Relaxed point defects in Ag2Al2Te3S (C2)

Each is one defect in a periodic cell, named by the atoms that it adds and removes. Nearby atoms may have rearranged, and its site needn't be the most stable one. Unless it was free, the lattice is the bulk crystal's, which may come from another functional.

Al in place of one Te atom (Ag12Al13S6Te17, charge -3), loosely relaxed in r2SCAN+rVV10:
48
Lattice="-3.706 9.3784 -5.4691 3.706 9.3784 5.4691 5.5193 0 -10.9256" pbc="T T T"
Al 2.696 11.92 -14.316
Te 3.057 13.914 -12.408
Te 3.105 7.571 -12.328
Ag 1.034 9.372 -11.984
Te 5.426 10.516 -10.976
Ag 3.615 12.508 -10.082
Ag 3.65 6.097 -10.038
Te 1.519 10.731 -9.534
Al 5.956 9.158 -8.849
Al 5.961 15.45 -8.793
S 4.123 1.81 -8.15
S 4.14 7.913 -8.226
S 4.135 14.203 -8.212
Al 2.25 2.872 -7.558
Al 2.338 9.143 -7.585
Al 2.254 15.345 -7.604
Te 0.291 7.668 -6.959
Te 6.756 10.732 -6.903
Te 0.46 13.665 -6.795
Ag -1.631 9.75 -6.514
Ag 4.664 6.2 -6.393
Ag 4.582 12.379 -6.392
Te 2.707 4.411 -5.458
Te 2.621 10.602 -5.461
Te 2.779 16.912 -5.539
Ag 0.763 6.283 -4.534
Ag 7.348 9.438 -4.429
Al -0.912 10.609 -4.338
Te 5.184 13.83 -4.053
Te 5.266 7.623 -4.047
Ag 0.249 12.652 -3.615
Al 3.233 2.904 -3.351
Al 3.168 9.056 -3.415
Al 3.287 15.483 -3.405
S 1.278 1.783 -2.997
S 1.493 7.775 -2.606
S 1.445 14.533 -2.518
Al -0.442 9.143 -2.398
Al -0.475 2.948 -2.1
Al -0.498 15.557 -1.925
Te 3.878 10.757 -1.524
Ag 1.703 12.421 -1.016
Ag 2.072 6.011 -0.855
Te 0.072 4.291 0.047
Te 0.118 17.088 0.104
Ag 4.478 9.304 0.773
Te 2.384 13.857 1.402
Te 2.444 7.6 1.486

Al in place of one Te atom (Ag12Al13S6Te17, charge +2, atomic moments summing to 0.4 μB), loosely relaxed in r2SCAN+rVV10:
48
Lattice="-3.706 9.3784 -5.4691 3.706 9.3784 5.4691 5.5193 0 -10.9256" pbc="T T T"
Al 2.503 11.589 -13.086
Te 3.058 7.663 -12.431
Ag 1.001 9.415 -11.69
Te 5.474 10.603 -10.887
Ag 3.403 12.573 -10.555
Ag 3.605 6.307 -10.046
Te 1.574 10.812 -9.405
Al 5.805 15.374 -8.821
Al 5.922 9.106 -8.717
S 4.001 14.094 -8.351
S 4.132 1.593 -8.208
S 4.099 7.893 -8.146
Al 2.373 2.858 -7.551
Al 2.237 15.341 -7.552
Al 2.304 9.149 -7.514
Te 6.577 4.758 -7.277
Te 6.765 10.837 -6.969
Te 0.244 7.673 -6.924
Te 0.162 13.863 -6.846
Ag 4.608 12.525 -6.449
Ag -1.844 9.381 -6.22
Ag 4.559 6.32 -6.146
Te 2.76 4.333 -5.437
Te 2.757 10.665 -5.431
Te 2.803 16.814 -5.439
Ag 0.914 6.274 -4.684
Ag 7.398 9.383 -4.706
Ag 0.906 12.577 -4.475
Te 5.383 13.822 -4.069
Te 5.319 7.7 -3.939
Te -1.228 10.853 -3.93
Te -1.115 4.696 -3.584
Al 3.19 2.857 -3.33
Al 3.261 9.165 -3.35
Al 3.323 15.331 -3.328
S 1.447 7.918 -2.738
S 1.413 1.674 -2.622
S 1.544 14.09 -2.541
Al -0.341 9.173 -2.167
Al -0.321 15.322 -2.122
Te 4.031 10.781 -1.436
Al -0.433 5.215 -0.938
Ag 1.875 6.294 -0.806
Ag 2.042 12.449 -0.462
Te 0.013 16.824 -0.014
Ag 4.585 9.355 0.901
Te 2.508 7.645 1.508
Al 3.016 11.375 2.037

Al in place of one Te atom (Ag12Al13S6Te17, charge -2, atomic moments summing to 0.3 μB), relaxed in r2SCAN+rVV10:
48
Lattice="-3.706 9.3784 -5.4691 3.706 9.3784 5.4691 5.5193 0 -10.9256" pbc="T T T"
Te 2.971 7.657 -12.41
Te 3.097 13.822 -12.352
Ag 0.91 9.359 -11.697
Te 5.515 16.868 -10.928
Ag 4.221 6.31 -10.243
Ag 3.704 12.5 -10.004
Te 1.805 4.651 -9.501
Te 1.562 10.816 -9.424
Al 5.863 2.923 -8.9
Al 5.984 9.092 -8.781
Al 5.964 15.366 -8.824
S 4.118 7.923 -8.19
S 4.125 1.604 -8.105
S 4.12 14.188 -8.145
Al 2.337 2.891 -7.621
Al 2.312 9.145 -7.557
Al 2.21 15.314 -7.562
Te 6.772 10.741 -6.956
Te 0.292 7.613 -6.923
Ag 4.728 6.191 -6.384
Ag -1.772 9.392 -6.348
Ag 4.766 12.524 -6.266
Te 2.759 4.352 -5.465
Te 2.757 10.677 -5.466
Te 2.758 16.799 -5.466
Ag 0.748 12.522 -4.666
Ag 7.287 9.393 -4.581
Ag 0.789 6.189 -4.548
Te 5.223 7.615 -4.008
Te -1.257 10.741 -3.974
Al 3.203 9.146 -3.375
Al 3.306 15.313 -3.371
Al 3.179 2.89 -3.31
S 1.391 1.602 -2.826
S 1.395 14.188 -2.788
S 1.397 7.923 -2.743
Al -0.467 9.092 -2.149
Al -0.449 15.366 -2.108
Al -0.347 2.923 -2.033
Te 3.954 10.816 -1.508
Te 3.711 4.652 -1.43
Ag 1.812 12.5 -0.928
Ag 1.291 6.311 -0.691
Al -0.002 4.286 -0.004
Te -0.001 10.538 -0.002
Ag 4.606 9.357 0.766
Te 2.418 13.821 1.42
Te 2.545 7.655 1.477

Al in place of one Ag atom (Ag11Al13S6Te18, charge +2), loosely relaxed in r2SCAN+rVV10:
48
Lattice="-3.706 9.3784 -5.4691 3.706 9.3784 5.4691 5.5193 0 -10.9256" pbc="T T T"
Te 2.955 7.703 -12.357
Te 3.051 13.879 -12.344
Al 0.982 9.322 -11.701
Te 5.515 16.884 -10.923
Te 5.49 4.323 -10.841
Ag 3.598 6.229 -10.017
Ag 3.614 12.462 -10.042
Te 1.516 10.695 -9.521
Al 5.919 15.356 -8.859
Al 6.037 9.122 -8.791
Al 6.043 2.839 -8.745
S 4.172 7.929 -8.229
S 4.115 14.161 -8.188
S 4.202 1.506 -7.948
Al 2.27 15.37 -7.667
Al 2.251 2.826 -7.495
Al 2.337 9.057 -7.549
Te 0.286 7.617 -6.888
Te 0.309 13.829 -6.922
Te 6.76 10.714 -6.849
Ag 4.675 6.244 -6.393
Ag -1.8 9.355 -6.381
Ag 4.661 12.442 -6.385
Te 2.751 4.399 -5.475
Te 2.73 10.611 -5.487
Te 2.806 16.942 -5.532
Ag 0.838 6.254 -4.516
Ag 7.336 9.364 -4.487
Ag 0.861 12.499 -4.53
Te 5.217 7.642 -4.051
Te -1.202 10.728 -4.024
Te 5.287 13.798 -4.019
Al 3.167 2.907 -3.388
Al 3.177 9.123 -3.359
Al 3.322 15.37 -3.323
S 1.426 14.243 -2.772
S 1.378 1.698 -2.711
S 1.354 7.93 -2.674
Al -0.475 2.865 -2.058
Al -0.412 9.216 -2.064
Al -0.44 15.387 -2.113
Te 3.927 10.728 -1.422
Ag 1.911 6.166 -0.882
Ag 1.928 12.582 -0.893
Te 0.052 10.658 0.052
Ag 4.545 9.389 0.943
Te 2.515 7.6 1.433
Te 2.476 13.896 1.52

Al in place of one Ag atom (Ag11Al13S6Te18, charge +1, atomic moments summing to 0.4 μB), relaxed in r2SCAN+rVV10:
48
Lattice="-3.706 9.3784 -5.4691 3.706 9.3784 5.4691 5.5193 0 -10.9256" pbc="T T T"
Te 2.931 7.722 -12.341
Te 3.058 13.893 -12.326
Al 0.728 9.314 -11.951
Te 5.547 10.624 -10.86
Te 5.529 16.903 -10.895
Ag 3.557 6.256 -10.009
Ag 3.563 12.412 -10.022
Te 1.467 10.615 -9.604
Al 6.081 3.001 -8.847
Al 6.038 9.101 -8.776
Al 5.935 15.382 -8.814
S 4.168 7.922 -8.195
S 4.119 14.158 -8.207
S 4.257 1.763 -8.145
Al 2.305 9.063 -7.579
Al 2.29 15.353 -7.576
Al 2.316 2.891 -7.543
Te 0.282 7.583 -6.877
Te 0.306 13.805 -6.927
Te 6.787 10.709 -6.842
Ag -1.778 9.358 -6.392
Ag 4.687 12.447 -6.404
Ag 4.685 6.255 -6.342
Te 2.756 4.401 -5.453
Te 2.755 10.608 -5.498
Te 2.784 16.757 -5.376
Ag 0.845 6.258 -4.49
Ag 0.875 12.492 -4.527
Ag 7.334 9.373 -4.435
Te 5.241 7.631 -3.985
Te -1.218 10.76 -4.034
Te 5.255 13.815 -4.023
Al 3.201 2.864 -3.397
Al 3.211 9.153 -3.351
Al 3.236 15.266 -3.251
S 1.377 1.691 -2.728
S 1.356 7.989 -2.697
S 1.373 14.128 -2.647
Al -0.459 2.88 -2.074
Al -0.465 9.211 -2.073
Al -0.437 15.384 -2.06
Te 4.033 10.723 -1.414
Ag 1.971 6.236 -0.953
Ag 1.961 12.459 -0.816
Te 0.005 4.449 -0.02
Ag 4.594 9.322 0.938
Te 2.52 7.576 1.455
Te 2.471 13.903 1.512
